Relaxed structures from a DFT study of the Pd3Si-terminated Fe2P-type Pd2Si(0001) / 2.8 O atoms per nm² / Pd3Si2-terminated Fe2P-type Pd2Si(0001) junction

They can include metastable forms and reference structures, such as a clean host or a free molecule. Learned potentials proposed many of the starting structures, and made any amorphous part.

The stack (O3Pd124Si62), relaxed in r2SCAN under constraints:
189
Lattice="11.2092 0 0 -5.6046 9.7074 0 0 0 37" pbc="T T F"
Si 7.473 0 6.5
Pd 1.868 0.689 6.5
Pd 5.267 1.274 6.5
Pd 9.679 1.274 6.5
Si 1.868 3.236 6.5
Pd 7.473 3.925 6.5
Pd -0.338 4.509 6.5
Pd 4.074 4.509 6.5
Si -3.736 6.472 6.5
Pd 1.868 7.16 6.5
Pd -1.531 7.745 6.5
Pd 5.267 7.745 6.5
Si 0 0 8.251
Si 3.736 0 8.251
Pd 7.473 1.713 8.251
Pd 0.385 2.379 8.251
Pd 3.352 2.379 8.251
Si -1.868 3.236 8.251
Si 5.605 3.236 8.251
Pd 1.868 4.949 8.251
Pd -2.253 5.615 8.251
Pd 5.989 5.615 8.251
Si 0 6.472 8.251
Si 3.736 6.472 8.251
Pd -3.736 8.185 8.251
Pd 0.385 8.851 8.251
Pd 3.352 8.851 8.251
Si 7.473 0 10.001
Pd 1.868 0.689 10.001
Pd 5.267 1.274 10.001
Pd 9.679 1.274 10.001
Si 1.868 3.236 10.001
Pd 7.473 3.925 10.001
Pd -0.338 4.509 10.001
Pd 4.074 4.509 10.001
Si -3.736 6.472 10.001
Pd 1.868 7.16 10.001
Pd -1.531 7.745 10.001
Pd 5.267 7.745 10.001
Si -1.869 3.245 11.633
Pd 3.333 2.359 11.716
Si 5.593 3.234 11.713
Si 0.005 6.484 11.723
Pd -3.693 8.161 11.719
Pd 0.396 8.87 11.719
Si -5.594 9.689 11.702
Si -1.854 9.703 11.739
Pd 7.494 1.732 11.802
Pd 0.359 2.373 11.772
Pd 1.884 4.94 11.769
Pd -2.261 5.605 11.801
Pd 5.974 5.645 11.756
Pd 3.322 8.84 11.767
Si 3.727 6.478 11.956
Pd 1.913 0.65 13.441
Pd 5.239 1.22 13.477
Si 1.899 3.212 13.496
Pd 4.15 4.38 13.456
Pd -0.299 4.541 13.539
Si 7.398 6.513 13.525
Pd 1.722 7.136 13.504
Pd -1.501 7.803 13.501
Pd 5.334 7.924 13.452
Si 1.841 9.658 13.543
Pd 9.71 1.143 13.589
Pd 7.315 3.965 13.585
Si 9.319 3.208 14.843
Pd 0.45 2.343 15.237
Pd 3.348 2.31 15.229
Si 5.575 3.26 15.199
Pd 1.966 4.949 15.249
Pd -2.337 5.682 15.205
Si 0.001 6.469 15.196
Pd -3.695 8.201 15.247
Si 5.598 9.682 15.231
Pd 7.439 1.694 15.283
Pd 5.821 5.756 15.317
Pd 3.292 8.705 15.292
Pd 0.434 8.847 15.355
Si -1.822 9.68 15.355
Si 3.567 6.527 16.242
O -1.682 3.588 16.492
Si 1.913 3.235 17.041
Pd 4.181 4.226 17.001
Pd -1.524 7.741 17.004
Pd 5.401 7.998 17.027
Si 7.507 0.002 17.101
Pd 1.923 0.688 17.067
Pd 9.829 0.924 17.11
Pd 6.988 3.931 17.124
Si 7.411 6.49 17.059
Pd 5.217 1.213 17.158
Pd -0.035 5.064 17.183
O 2.812 6.563 17.741
Si -1.859 3.288 18.204
Si 1.29 6.446 18.392
Pd 0.382 2.435 18.707
Pd 7.562 1.789 18.791
Pd -2.327 5.632 18.767
Pd -3.688 8.181 18.832
Pd 0.465 8.665 18.779
Si -1.826 9.689 18.839
Si 5.514 3.322 18.946
Pd 5.877 5.795 18.851
Pd 3.285 8.725 18.906
Si 5.589 9.65 18.894
Pd 3.241 2.457 18.962
O 1.585 5.366 19.636
Si 1.678 3.79 20.322
Pd -0.914 4.037 20.422
Pd 5.312 1.257 20.461
Si 7.499 0.013 20.562
Pd 1.722 0.685 20.568
Pd 9.812 1.128 20.577
Pd 7.261 3.989 20.581
Si -3.748 6.503 20.565
Pd -1.536 7.836 20.615
Pd 4.164 4.49 20.706
Pd 5.314 7.885 20.69
Pd 1.83 7.243 20.857
Si 3.705 0.071 22.202
Pd 3.313 2.392 22.229
Pd 7.489 1.757 22.283
Pd 0.446 2.511 22.272
Si 5.591 3.272 22.325
Pd -2.232 5.655 22.306
Si 3.773 6.548 22.312
Si 0.024 0.088 22.37
Si -1.872 3.257 22.424
Pd 6.005 5.707 22.389
Si -0.037 6.583 22.431
Pd -3.706 8.227 22.387
Pd 3.353 8.923 22.419
Pd 0.335 8.979 22.389
Pd 1.876 5.003 22.466
Si 7.46 0.096 24.097
Pd 1.855 0.755 24.081
Pd 5.275 1.411 24.098
Pd 9.698 1.356 24.081
Si 1.893 3.242 24.075
Pd 7.48 3.969 24.085
Pd -0.355 4.55 24.114
Pd 4.134 4.471 24.089
Si -3.714 6.522 24.1
Pd 1.84 7.233 24.114
Pd -1.52 7.784 24.129
Pd 5.269 7.803 24.127
Si 0.005 0.059 25.85
Si 3.742 0.059 25.85
Pd 7.478 1.772 25.85
Pd 0.39 2.439 25.85
Pd 3.357 2.439 25.85
Si -1.863 3.295 25.85
Si 5.61 3.295 25.85
Pd 1.874 5.008 25.85
Pd -2.247 5.675 25.85
Pd 5.995 5.675 25.85
Si 0.005 6.531 25.85
Si 3.742 6.531 25.85
Pd -3.731 8.244 25.85
Pd 0.39 8.91 25.85
Pd 3.357 8.91 25.85
Si 7.478 0.059 27.6
Pd 1.874 0.748 27.6
Pd 5.272 1.333 27.6
Pd 9.684 1.333 27.6
Si 1.874 3.295 27.6
Pd 7.478 3.984 27.6
Pd -0.332 4.569 27.6
Pd 4.079 4.569 27.6
Si -3.731 6.531 27.6
Pd 1.874 7.22 27.6
Pd -1.525 7.805 27.6
Pd 5.272 7.805 27.6
Si 0.005 0.059 29.351
Si 3.742 0.059 29.351
Pd 7.478 1.772 29.351
Pd 0.39 2.439 29.351
Pd 3.357 2.439 29.351
Si -1.863 3.295 29.351
Si 5.61 3.295 29.351
Pd 1.874 5.008 29.351
Pd -2.247 5.675 29.351
Pd 5.995 5.675 29.351
Si 0.005 6.531 29.351
Si 3.742 6.531 29.351
Pd -3.731 8.244 29.351
Pd 0.39 8.91 29.351
Pd 3.357 8.91 29.351

The stack (O3Pd124Si62), relaxed in r2SCAN under constraints:
189
Lattice="11.2092 0 0 -5.6046 9.7074 0 0 0 37" pbc="T T F"
Si 7.473 0 6.5
Pd 1.868 0.689 6.5
Pd 5.267 1.274 6.5
Pd 9.679 1.274 6.5
Si 1.868 3.236 6.5
Pd 7.473 3.925 6.5
Pd -0.338 4.509 6.5
Pd 4.074 4.509 6.5
Si -3.736 6.472 6.5
Pd 1.868 7.16 6.5
Pd -1.531 7.745 6.5
Pd 5.267 7.745 6.5
Si 0 0 8.251
Si 3.736 0 8.251
Pd 7.473 1.713 8.251
Pd 0.385 2.379 8.251
Pd 3.352 2.379 8.251
Si -1.868 3.236 8.251
Si 5.605 3.236 8.251
Pd 1.868 4.949 8.251
Pd -2.253 5.615 8.251
Pd 5.989 5.615 8.251
Si 0 6.472 8.251
Si 3.736 6.472 8.251
Pd -3.736 8.185 8.251
Pd 0.385 8.851 8.251
Pd 3.352 8.851 8.251
Si 7.473 0 10.001
Pd 1.868 0.689 10.001
Pd 5.267 1.274 10.001
Pd 9.679 1.274 10.001
Si 1.868 3.236 10.001
Pd 7.473 3.925 10.001
Pd -0.338 4.509 10.001
Pd 4.074 4.509 10.001
Si -3.736 6.472 10.001
Pd 1.868 7.16 10.001
Pd -1.531 7.745 10.001
Pd 5.267 7.745 10.001
Pd 7.5 1.728 11.748
Pd 0.4 2.356 11.745
Pd 1.835 4.929 11.733
Pd 5.98 5.644 11.736
Si 3.72 6.467 11.707
Pd 3.356 8.854 11.732
Si -5.596 9.697 11.741
Si 3.749 0.022 11.787
Pd 3.364 2.394 11.779
Si -1.855 3.233 11.756
Si 5.606 3.25 11.768
Pd -2.3 5.595 11.778
Si -0.029 6.466 11.773
Pd -3.731 8.197 11.753
Pd 0.384 8.853 11.781
Pd 1.949 7.119 13.44
Si 7.524 0.026 13.492
Pd 9.735 1.22 13.501
Pd 5.338 1.355 13.537
Si 1.848 3.229 13.504
Pd -0.391 4.454 13.468
Pd 4.016 4.683 13.494
Si 7.403 6.493 13.527
Pd -1.567 7.728 13.483
Pd 5.285 7.793 13.523
Pd 1.899 0.692 13.562
Pd 7.236 3.902 13.553
Si 3.802 0.022 15.119
Pd 0.439 8.774 15.114
Pd 3.382 2.489 15.2
Pd 1.767 4.945 15.217
Pd -2.314 5.602 15.183
Si -0.065 6.447 15.159
Pd 7.583 1.69 15.279
Pd 0.392 2.363 15.281
Si -1.843 3.232 15.269
Pd 5.967 5.678 15.346
Si 3.688 6.463 15.259
Pd -3.707 8.256 15.344
Pd 3.318 8.8 15.269
Si 5.579 9.697 15.274
Si 5.657 3.278 15.502
Pd 5.282 1.155 16.705
Pd -1.399 7.58 16.922
Si 1.817 3.346 17.035
Pd 7.564 3.947 16.981
Pd -0.449 4.415 17.023
Pd 3.907 4.732 16.997
Pd 1.721 7.151 17.04
Si 1.838 9.65 17.032
Pd 9.762 1.077 17.074
Si -3.744 6.531 17.075
Pd 5.264 7.85 17.073
O 2.257 1.89 17.714
Si 3.719 1.463 18.383
Pd 7.41 1.69 18.725
Si 9.208 3.234 18.766
Pd 1.728 4.953 18.825
Pd -2.299 5.649 18.79
Pd 5.981 5.615 18.795
Si 3.689 6.389 18.83
Si -0.088 6.583 18.796
Pd -3.744 8.25 18.791
Pd 0.243 8.999 18.782
Pd 0.221 2.398 18.87
Pd 3.215 8.745 18.864
Si 5.465 9.65 18.894
O 3.363 0.13 19.231
O 4.288 2.681 19.272
Si 7.445 6.469 20.528
Si 7.354 0.053 20.558
Pd 9.596 1.202 20.583
Si 1.715 3.285 20.609
Pd 7.647 3.893 20.606
Pd -0.435 4.587 20.639
Pd 3.878 4.66 20.621
Pd 1.599 7.174 20.584
Pd 5.222 7.719 20.561
Pd 1.611 0.72 20.689
Pd -1.461 7.58 20.664
Pd 5.346 1.456 20.752
Si 3.649 0.027 22.342
Si 5.589 3.253 22.346
Pd 5.947 5.598 22.29
Si 3.666 6.444 22.27
Pd -3.793 8.179 22.323
Pd 3.247 8.802 22.296
Si 5.502 9.691 22.325
Pd 7.487 1.718 22.419
Pd 0.265 2.408 22.385
Pd 3.269 2.405 22.356
Si 9.273 3.281 22.389
Pd 1.757 4.966 22.393
Pd -2.356 5.642 22.44
Si -0.092 6.511 22.409
Pd 0.291 8.917 22.372
Pd 1.789 0.69 24.099
Pd 9.653 1.189 24.12
Pd 5.201 1.334 24.111
Si 1.793 3.24 24.105
Pd 7.348 3.937 24.134
Pd -0.424 4.522 24.136
Pd 4.005 4.534 24.092
Si 7.357 6.497 24.106
Pd 1.773 7.177 24.114
Pd 5.173 7.735 24.083
Pd -1.627 7.799 24.129
Si 1.808 9.698 24.104
Si 3.653 0.011 25.858
Si 11.126 0.011 25.858
Pd 7.389 1.724 25.858
Pd 0.301 2.39 25.858
Pd 3.268 2.39 25.858
Si 5.521 3.247 25.858
Si 9.258 3.247 25.858
Pd 1.785 4.96 25.858
Pd -2.336 5.626 25.858
Pd 5.906 5.626 25.858
Si -0.083 6.483 25.858
Si 3.653 6.483 25.858
Pd -3.82 8.196 25.858
Pd 0.301 8.862 25.858
Pd 3.268 8.862 25.858
Si 7.389 0.011 27.608
Pd 1.785 0.7 27.608
Pd 5.184 1.285 27.608
Pd 9.595 1.285 27.608
Si 1.785 3.247 27.608
Pd 7.389 3.936 27.608
Pd -0.421 4.521 27.608
Pd 3.991 4.521 27.608
Si 7.389 6.483 27.608
Pd 1.785 7.172 27.608
Pd -1.614 7.756 27.608
Pd 5.184 7.756 27.608
Si 3.653 0.011 29.359
Si 11.126 0.011 29.359
Pd 7.389 1.724 29.359
Pd 0.301 2.39 29.359
Pd 3.268 2.39 29.359
Si 5.521 3.247 29.359
Si 9.258 3.247 29.359
Pd 1.785 4.96 29.359
Pd -2.336 5.626 29.359
Pd 5.906 5.626 29.359
Si -0.083 6.483 29.359
Si 3.653 6.483 29.359
Pd -3.82 8.196 29.359
Pd 0.301 8.862 29.359
Pd 3.268 8.862 29.359

The stack (O3Pd124Si62), relaxed in r2SCAN under constraints:
189
Lattice="11.2092 0 0 -5.6046 9.7074 0 0 0 37" pbc="T T F"
Si 7.473 0 6.5
Pd 1.868 0.689 6.5
Pd 5.267 1.274 6.5
Pd 9.679 1.274 6.5
Si 1.868 3.236 6.5
Pd 7.473 3.925 6.5
Pd -0.338 4.509 6.5
Pd 4.074 4.509 6.5
Si -3.736 6.472 6.5
Pd 1.868 7.16 6.5
Pd -1.531 7.745 6.5
Pd 5.267 7.745 6.5
Si 0 0 8.251
Si 3.736 0 8.251
Pd 7.473 1.713 8.251
Pd 0.385 2.379 8.251
Pd 3.352 2.379 8.251
Si -1.868 3.236 8.251
Si 5.605 3.236 8.251
Pd 1.868 4.949 8.251
Pd -2.253 5.615 8.251
Pd 5.989 5.615 8.251
Si 0 6.472 8.251
Si 3.736 6.472 8.251
Pd -3.736 8.185 8.251
Pd 0.385 8.851 8.251
Pd 3.352 8.851 8.251
Si 7.473 0 10.001
Pd 1.868 0.689 10.001
Pd 5.267 1.274 10.001
Pd 9.679 1.274 10.001
Si 1.868 3.236 10.001
Pd 7.473 3.925 10.001
Pd -0.338 4.509 10.001
Pd 4.074 4.509 10.001
Si -3.736 6.472 10.001
Pd 1.868 7.16 10.001
Pd -1.531 7.745 10.001
Pd 5.267 7.745 10.001
Pd 7.471 1.726 11.743
Pd 3.354 2.39 11.748
Si 5.599 3.254 11.741
Si -0.003 6.451 11.741
Pd 3.333 8.817 11.739
Si -1.857 9.706 11.734
Pd 0.405 2.388 11.754
Si -1.859 3.254 11.753
Pd 1.878 4.955 11.762
Pd -2.275 5.631 11.761
Pd 5.979 5.636 11.756
Si 3.736 6.466 11.766
Pd -3.696 8.156 11.772
Pd 0.378 8.819 11.764
Si -5.589 9.686 11.752
Pd 9.694 1.25 13.389
Pd 1.888 0.644 13.476
Pd 5.279 1.302 13.461
Si 1.905 3.251 13.495
Pd 7.389 3.979 13.496
Pd -0.37 4.537 13.491
Pd 5.271 7.773 13.478
Si 1.869 9.67 13.462
Pd 4.068 4.524 13.575
Si 7.463 6.453 13.598
Pd 1.866 7.102 13.63
Pd -1.45 7.657 13.627
Pd 7.523 1.744 15.117
Pd 0.372 2.364 15.095
Si -5.598 9.697 15.126
Pd 3.34 2.232 15.223
Si -1.882 3.272 15.17
Si 5.619 3.282 15.158
Pd -3.749 8.15 15.245
Pd 0.501 8.947 15.248
Pd 3.358 8.905 15.212
Si -1.827 9.585 15.178
Pd 1.825 4.857 15.287
Pd -2.307 5.609 15.373
Pd 5.917 5.715 15.39
Si -0.05 6.457 15.374
Si 3.665 6.527 15.427
O -1.778 8.911 16.749
Si 7.563 0.187 16.969
Pd 1.477 0.709 17.004
Pd 9.703 1.327 16.967
Pd 5.476 1.57 16.994
Si 1.843 3.093 16.98
Pd 7.428 3.86 16.965
Pd 4.224 4.137 16.975
Pd -0.468 4.192 16.957
O 2.979 6.533 16.996
O 0.192 7.001 16.961
Pd 5.345 8.055 16.997
Si -1.865 9.565 18.317
Pd -2.323 5.661 18.514
Pd 5.928 5.713 18.554
Si -0.061 6.487 18.551
Si 3.655 6.528 18.573
Pd 3.332 2.19 18.725
Si -1.899 3.326 18.74
Pd 1.814 4.864 18.654
Pd 3.323 8.915 18.747
Pd 0.443 9.004 18.662
Si 11.173 0.018 18.841
Pd 7.547 1.76 18.823
Si 5.624 3.289 18.784
Pd -3.76 8.228 18.763
Pd 0.333 2.398 18.854
Pd 4.063 4.506 20.348
Si 7.47 6.46 20.337
Pd 1.753 7.14 20.286
Pd -1.456 7.707 20.26
Si 1.887 3.263 20.45
Pd 7.432 3.996 20.447
Pd -0.388 4.582 20.435
Pd 5.214 7.717 20.446
Pd 1.782 0.702 20.534
Pd 5.324 1.409 20.518
Si 1.843 9.705 20.487
Pd 9.695 1.249 20.581
Si 3.72 0.022 22.086
Pd -3.714 8.167 22.139
Pd 7.489 1.752 22.237
Pd 0.374 2.449 22.218
Pd 3.34 2.417 22.202
Si -1.87 3.297 22.201
Si 5.599 3.26 22.219
Pd 1.869 4.989 22.167
Pd 5.977 5.633 22.189
Pd -2.278 5.673 22.18
Si -0.021 6.494 22.161
Si 3.735 6.467 22.183
Pd 3.306 8.805 22.201
Pd 0.347 8.856 22.168
Si 5.595 9.705 22.188
Si 7.448 0.005 23.93
Pd 1.861 0.692 23.925
Pd 9.696 1.247 23.933
Pd 5.244 1.277 23.94
Si 1.857 3.269 23.936
Pd -0.341 4.572 23.946
Si -3.746 6.51 23.928
Pd 5.275 7.786 23.935
Pd 7.48 3.961 23.951
Pd 4.059 4.541 23.951
Pd 1.817 7.167 23.953
Pd -1.542 7.782 23.955
Si -0.009 0.021 25.683
Si 3.727 0.021 25.683
Pd 7.464 1.734 25.683
Pd 0.375 2.4 25.683
Pd 3.342 2.4 25.683
Si -1.877 3.257 25.683
Si 5.595 3.257 25.683
Pd 1.859 4.97 25.683
Pd -2.262 5.636 25.683
Pd 5.98 5.636 25.683
Si -0.009 6.492 25.683
Si 3.727 6.492 25.683
Pd -3.746 8.205 25.683
Pd 0.375 8.872 25.683
Pd 3.342 8.872 25.683
Si 7.464 0.021 27.434
Pd 1.859 0.71 27.434
Pd 5.258 1.294 27.434
Pd 9.669 1.294 27.434
Si 1.859 3.257 27.434
Pd 7.464 3.945 27.434
Pd -0.347 4.53 27.434
Pd 4.065 4.53 27.434
Si -3.746 6.492 27.434
Pd 1.859 7.181 27.434
Pd -1.54 7.766 27.434
Pd 5.258 7.766 27.434
Si -0.009 0.021 29.184
Si 3.727 0.021 29.184
Pd 7.464 1.734 29.184
Pd 0.375 2.4 29.184
Pd 3.342 2.4 29.184
Si -1.877 3.257 29.184
Si 5.595 3.257 29.184
Pd 1.859 4.97 29.184
Pd -2.262 5.636 29.184
Pd 5.98 5.636 29.184
Si -0.009 6.492 29.184
Si 3.727 6.492 29.184
Pd -3.746 8.205 29.184
Pd 0.375 8.872 29.184
Pd 3.342 8.872 29.184

The stack (O3Pd126Si63), relaxed in r2SCAN under constraints:
192
Lattice="11.2092 0 0 -5.6046 9.7074 0 0 0 37" pbc="T T F"
Si 7.473 0 6.5
Pd 1.868 0.689 6.5
Pd 5.267 1.274 6.5
Pd 9.679 1.274 6.5
Si 1.868 3.236 6.5
Pd 7.473 3.925 6.5
Pd -0.338 4.509 6.5
Pd 4.074 4.509 6.5
Si -3.736 6.472 6.5
Pd 1.868 7.16 6.5
Pd -1.531 7.745 6.5
Pd 5.267 7.745 6.5
Si 0 0 8.251
Si 3.736 0 8.251
Pd 7.473 1.713 8.251
Pd 0.385 2.379 8.251
Pd 3.352 2.379 8.251
Si -1.868 3.236 8.251
Si 5.605 3.236 8.251
Pd 1.868 4.949 8.251
Pd -2.253 5.615 8.251
Pd 5.989 5.615 8.251
Si 0 6.472 8.251
Si 3.736 6.472 8.251
Pd -3.736 8.185 8.251
Pd 0.385 8.851 8.251
Pd 3.352 8.851 8.251
Si 7.473 0 10.001
Pd 1.868 0.689 10.001
Pd 5.267 1.274 10.001
Pd 9.679 1.274 10.001
Si 1.868 3.236 10.001
Pd 7.473 3.925 10.001
Pd -0.338 4.509 10.001
Pd 4.074 4.509 10.001
Si -3.736 6.472 10.001
Pd 1.868 7.16 10.001
Pd -1.531 7.745 10.001
Pd 5.267 7.745 10.001
Si 3.745 6.489 11.639
Si 0.007 0.008 11.701
Si 5.595 3.228 11.684
Si 9.331 3.232 11.654
Si 0.012 6.465 11.688
Si -1.864 9.699 11.666
Pd 7.474 1.702 11.762
Pd 0.379 2.416 11.778
Pd 3.325 2.358 11.765
Pd 1.918 4.945 11.776
Pd -2.261 5.601 11.772
Pd 5.979 5.626 11.769
Pd -3.721 8.175 11.772
Pd 0.387 8.856 11.762
Pd 3.34 8.851 11.773
Si 7.455 0.003 13.531
Pd 1.782 0.672 13.543
Pd 5.252 1.294 13.528
Pd 9.7 1.263 13.514
Si 1.874 3.238 13.546
Pd 7.416 3.9 13.524
Si 7.475 6.456 13.533
Pd 1.836 7.153 13.548
Pd -1.484 7.716 13.536
Pd 5.274 7.787 13.537
Pd 4.17 4.364 13.564
Pd -0.252 4.675 13.552
Si -1.831 3.291 14.793
Si 3.764 6.41 14.834
Si -1.888 9.692 14.892
Si 0.019 0.008 15.292
Pd 7.433 1.655 15.278
Pd 0.406 2.432 15.286
Pd 3.281 2.364 15.319
Si 5.579 3.201 15.329
Pd 1.913 4.9 15.32
Pd -2.276 5.634 15.298
Pd 6.042 5.615 15.298
Si 0.02 6.497 15.324
Pd -3.731 8.116 15.284
Pd 0.431 8.888 15.321
Pd 3.302 8.929 15.27
O 9.154 3.013 16.45
O 3.723 6.8 16.483
O -1.842 9.674 16.537
Si 7.48 0.017 17.239
Pd 1.58 0.731 17.231
Si 1.842 3.222 17.212
Pd -0.115 4.831 17.229
Si -3.722 6.456 17.212
Pd 9.887 0.862 17.284
Pd 5.433 1.504 17.268
Pd 7.006 3.956 17.285
Pd 4.162 4.152 17.254
Pd 1.452 7.239 17.31
Pd -1.42 7.459 17.257
Pd 5.585 8.062 17.296
Si 9.336 3.238 18.153
Si 3.726 6.462 18.181
Pd 7.641 1.752 19.02
Pd 0.257 2.506 18.989
Pd 2.019 4.988 19.003
Pd -2.317 5.434 18.982
Pd 5.847 5.743 19.019
Pd 3.285 2.248 19.074
Si 5.574 3.228 19.08
Si -0.025 6.465 19.07
Pd -3.58 8.197 19.092
Pd 3.317 8.676 19.055
Pd 0.298 8.973 19.088
Si -5.581 9.701 19.095
Si 3.736 0.002 19.744
Pd 1.643 0.721 20.797
Pd 9.782 1.078 20.814
Pd 5.393 1.455 20.801
Si 1.85 3.27 20.772
Pd 7.236 3.936 20.806
Pd 4.151 4.359 20.843
Pd -0.222 4.69 20.807
Si 7.448 6.436 20.773
Pd 1.679 7.149 20.842
Pd -1.438 7.522 20.789
Pd 5.359 7.892 20.849
Si 1.896 9.699 20.782
Si 9.338 3.233 22.221
Si 3.732 6.468 22.27
Pd 7.549 1.713 22.543
Pd 0.342 2.447 22.547
Pd -2.298 5.541 22.544
Pd 3.315 2.312 22.56
Si 5.607 3.257 22.626
Pd 1.941 4.935 22.572
Pd 5.954 5.684 22.571
Si 0.013 6.45 22.626
Pd -3.66 8.188 22.556
Pd 3.3 8.784 22.561
Pd 0.338 8.906 22.558
Si 5.581 9.697 22.624
Si 3.734 0 22.82
Pd 1.782 0.696 24.314
Pd 9.713 1.214 24.317
Pd 5.317 1.337 24.313
Si 1.856 3.244 24.305
Pd 7.407 3.914 24.322
Pd 4.099 4.467 24.329
Pd -0.316 4.568 24.321
Si 7.462 6.457 24.302
Pd 1.825 7.151 24.327
Pd -1.502 7.66 24.314
Pd 5.282 7.788 24.326
Si 1.88 9.704 24.301
Pd 7.471 1.708 26.067
Pd 0.383 2.375 26.067
Pd 3.35 2.375 26.067
Si 5.603 3.231 26.067
Si 9.339 3.231 26.067
Pd 1.866 4.944 26.067
Pd -2.255 5.61 26.067
Pd 5.987 5.61 26.067
Si -0.002 6.467 26.067
Si 3.734 6.467 26.067
Pd -3.738 8.18 26.067
Pd 0.383 8.846 26.067
Pd 3.35 8.846 26.067
Si -1.87 9.703 26.067
Si 5.603 9.703 26.067
Pd 1.866 0.684 27.817
Pd 5.265 1.269 27.817
Pd 9.677 1.269 27.817
Si 1.866 3.231 27.817
Pd 7.471 3.92 27.817
Pd -0.34 4.505 27.817
Pd 4.072 4.505 27.817
Si 7.471 6.467 27.817
Pd 1.866 7.156 27.817
Pd -1.533 7.74 27.817
Pd 5.265 7.74 27.817
Si 1.866 9.703 27.817
Pd 7.471 1.708 29.568
Pd 0.383 2.375 29.568
Pd 3.35 2.375 29.568
Si 5.603 3.231 29.568
Si 9.339 3.231 29.568
Pd 1.866 4.944 29.568
Pd -2.255 5.61 29.568
Pd 5.987 5.61 29.568
Si -0.002 6.467 29.568
Si 3.734 6.467 29.568
Pd -3.738 8.18 29.568
Pd 0.383 8.846 29.568
Pd 3.35 8.846 29.568
Si -1.87 9.703 29.568
Si 5.603 9.703 29.568
